Relaxed structures from a DFT study of the gas-phase reaction MoOF4 + Si(NH2)(OSiH3)3 → Mo(NHSi(OSiH3)3)(OH)F4; second reactant: a molecular model of an amino group on oxide, surface modeled: silicon oxynitride

They can include metastable forms and fragments. Learned potentials proposed many of the starting structures.

A free molecule (4 F, 11 H, 1 Mo, 1 N, 4 O and 4 Si atoms, singlet), relaxed in ωB97X-D3(BJ):
25
pbc="F F F"
Mo -0.56 2.158 -1.933
F -1.747 2.712 -0.616
F -1.938 1.495 -2.974
F -0.808 3.886 -2.57
F 0.538 1.926 -3.402
N -0.584 0.311 -1.325
H -1.278 -0.274 -1.778
Si 0.189 -0.365 0.057
O -0.415 0.253 1.418
Si -1.859 0.815 2.001
H -2.155 0.06 3.244
H -1.736 2.257 2.301
H -2.925 0.56 1.001
O 0.04 -1.979 0.036
Si -0.542 -3.092 1.113
H 0.397 -3.221 2.253
H -0.664 -4.382 0.398
H -1.87 -2.649 1.607
O 1.782 0.02 -0.003
Si 3.134 -0.943 0.109
H 3.034 -1.785 1.325
H 4.295 -0.03 0.199
H 3.237 -1.8 -1.095
O 0.872 2.338 -0.855
H 1.561 1.729 -0.51

The reactants' complex (4 F, 11 H, 1 Mo, 1 N, 4 O and 4 Si atoms, singlet), relaxed in ωB97X-D3(BJ):
25
pbc="F F F"
Mo -2.75 0.799 0.526
F -1.908 1.269 2.101
F -2.982 0.044 -1.143
F -1.136 1.57 -0.3
F -3.68 2.343 0.252
O -3.874 -0.168 1.263
N -1.344 -0.925 0.714
H -1.306 -1.169 1.702
H -1.783 -1.716 0.245
Si 0.325 -0.729 0.09
O 0.264 -0.547 -1.496
Si 0.135 0.519 -2.756
H -1.282 0.777 -3.081
H 0.854 1.773 -2.445
H 0.791 -0.146 -3.91
O 1.085 0.397 0.937
Si 1.408 2.013 1.097
H 1.558 2.646 -0.231
H 0.363 2.68 1.899
H 2.704 2.086 1.819
O 0.997 -2.165 0.433
Si 2.55 -2.712 0.547
H 2.98 -2.686 1.966
H 3.447 -1.85 -0.263
H 2.587 -4.103 0.037
